Relaxed structures from a DFT study of SiHMe3 adsorbed on Ge(100)-(2×1), with one H on each dimer atom

They can include metastable forms and reference structures, such as a clean host or a free molecule. Learned potentials proposed many of the starting structures, and made any amorphous part.

A slab (C3Ge56H34Si), relaxed in r2SCAN+rVV10 with the first 32 atoms held:
94
Lattice="11.3135 0 0 0 11.3135 0 0 0 32" pbc="T T F"
H 3.677 0.849 5.007
H 9.331 0.846 5
H 4.808 1.98 5.007
H 10.467 1.982 5
H 0.846 3.674 5
H 6.505 3.677 5.007
H 1.982 4.811 5
H 7.637 4.808 5.007
H 3.674 6.503 5
H 9.334 6.505 5.007
H 4.811 7.639 5
H 10.465 7.637 5.007
H 0.849 9.334 5.007
H 6.503 9.331 5
H 1.98 10.465 5.007
H 7.639 10.467 5
Ge 2.828 0 5.937
Ge 8.485 0 5.937
Ge 0 2.828 5.937
Ge 5.657 2.828 5.937
Ge 2.828 5.657 5.937
Ge 8.485 5.657 5.937
Ge 0 8.485 5.937
Ge 5.657 8.485 5.937
Ge 1.414 1.414 7.352
Ge 7.071 1.414 7.352
Ge 4.243 4.243 7.352
Ge 9.899 4.243 7.352
Ge 1.414 7.071 7.352
Ge 7.071 7.071 7.352
Ge 4.243 9.899 7.352
Ge 9.899 9.899 7.352
Ge 11.291 0.022 8.758
Ge 8.507 2.807 8.757
Ge 2.806 2.852 8.758
Ge 0.022 5.635 8.759
Ge 5.633 5.679 8.757
Ge 2.85 8.463 8.758
Ge 8.464 8.508 8.758
Ge 5.678 11.293 8.758
Ge 4.243 1.417 10.084
Ge 7.069 4.243 10.081
Ge 9.901 7.073 10.084
Ge 1.414 9.9 10.083
Ge 9.902 1.417 10.253
Ge 1.415 4.244 10.256
Ge 4.239 7.068 10.254
Ge 7.072 9.901 10.253
Ge 2.827 0.003 11.443
Ge 5.656 2.833 11.447
Ge 8.483 5.657 11.44
Ge 0.004 8.485 11.448
Ge 8.488 0.004 11.71
Ge 0.002 2.83 11.717
Ge 2.827 5.656 11.721
Ge 5.654 8.484 11.706
Ge 1.499 1.333 13.008
Ge 6.992 1.5 12.999
Ge 4.326 4.162 13.01
Ge 9.814 4.329 13
Ge 7.149 6.989 12.993
Ge 1.332 7.154 13.013
Ge 9.984 9.823 12.998
Ge 4.159 9.98 12.994
Ge 9.005 7.965 14.249
Ge 5.133 0.523 14.251
Ge 3.373 2.288 14.259
Ge 7.954 3.364 14.262
Ge 6.189 5.131 14.262
Ge 10.765 6.202 14.252
Ge 2.301 9.019 14.262
Ge 0.533 10.782 14.265
H 5.51 0.144 15.695
H 3.017 2.64 15.711
H 8.335 2.987 15.705
H 5.82 5.519 15.703
H 11.105 5.836 15.704
H 8.629 8.337 15.694
H 2.692 8.65 15.701
H 0.155 11.159 15.709
H 2.496 5.425 15.879
H 0.106 4.123 17.263
H 1.421 2.95 17.358
Si 2.318 5.278 17.359
H 0.79 7.236 17.575
C 1.078 3.922 17.72
H 4.388 3.929 17.678
H 4.702 5.642 17.959
H 2.451 7.691 17.956
C 3.974 4.842 18.113
C 1.706 6.899 18.066
H 0.926 3.838 18.8
H 1.491 6.791 19.132
H 3.877 4.685 19.19

A slab (C3Ge56H34Si), relaxed in r2SCAN+rVV10 with the first 32 atoms held:
94
Lattice="11.3135 0 0 0 11.3135 0 0 0 32" pbc="T T F"
H 3.677 0.849 5.007
H 9.331 0.846 5
H 4.808 1.98 5.007
H 10.467 1.982 5
H 0.846 3.674 5
H 6.505 3.677 5.007
H 1.982 4.811 5
H 7.637 4.808 5.007
H 3.674 6.503 5
H 9.334 6.505 5.007
H 4.811 7.639 5
H 10.465 7.637 5.007
H 0.849 9.334 5.007
H 6.503 9.331 5
H 1.98 10.465 5.007
H 7.639 10.467 5
Ge 2.828 0 5.937
Ge 8.485 0 5.937
Ge 0 2.828 5.937
Ge 5.657 2.828 5.937
Ge 2.828 5.657 5.937
Ge 8.485 5.657 5.937
Ge 0 8.485 5.937
Ge 5.657 8.485 5.937
Ge 1.414 1.414 7.352
Ge 7.071 1.414 7.352
Ge 4.243 4.243 7.352
Ge 9.899 4.243 7.352
Ge 1.414 7.071 7.352
Ge 7.071 7.071 7.352
Ge 4.243 9.899 7.352
Ge 9.899 9.899 7.352
Ge 11.29 0.022 8.758
Ge 8.504 2.807 8.758
Ge 2.808 2.851 8.758
Ge 0.025 5.634 8.757
Ge 5.635 5.677 8.759
Ge 2.851 8.46 8.757
Ge 8.463 8.509 8.758
Ge 5.679 11.294 8.758
Ge 4.245 1.417 10.087
Ge 7.068 4.24 10.088
Ge 9.902 7.072 10.078
Ge 1.413 9.897 10.078
Ge 9.896 1.414 10.253
Ge 1.417 4.243 10.254
Ge 4.242 7.068 10.255
Ge 7.071 9.903 10.253
Ge 8.491 5.657 11.436
Ge 0 8.485 11.443
Ge 2.828 11.308 11.437
Ge 5.653 2.832 11.46
Ge 8.481 0.004 11.719
Ge -0.001 2.828 11.707
Ge 2.831 5.654 11.721
Ge 5.657 8.486 11.707
Ge 1.495 1.327 12.987
Ge 6.986 1.499 13.018
Ge 4.323 4.162 13.029
Ge 9.818 4.324 12.996
Ge 7.157 6.99 12.986
Ge 1.331 7.154 13.002
Ge 9.982 9.817 13.002
Ge 4.16 9.98 12.996
Ge 5.118 0.524 14.267
Ge 3.346 2.283 14.263
Ge 7.961 3.367 14.267
Ge 6.202 5.139 14.262
Ge 10.781 6.187 14.258
Ge 9.015 7.951 14.255
Ge 2.298 9.017 14.258
Ge 0.533 10.783 14.255
H 5.487 0.125 15.706
H 2.917 2.63 15.698
H 8.36 3 15.706
H 5.856 5.568 15.697
H 11.156 5.808 15.702
H 8.63 8.324 15.698
H 2.676 8.642 15.702
H 0.16 11.167 15.698
H 5.556 2.936 16.308
H 3.105 4.181 17.605
H 4.366 5.415 17.624
Si 5.358 3.136 17.777
H 3.869 1.166 18.035
H 7.357 4.583 18.04
C 4.062 4.457 18.051
H 5.545 0.732 18.376
H 7.757 2.9 18.381
C 4.792 1.511 18.508
C 6.992 3.668 18.512
H 3.898 4.608 19.122
H 4.6 1.613 19.579
H 6.892 3.862 19.583
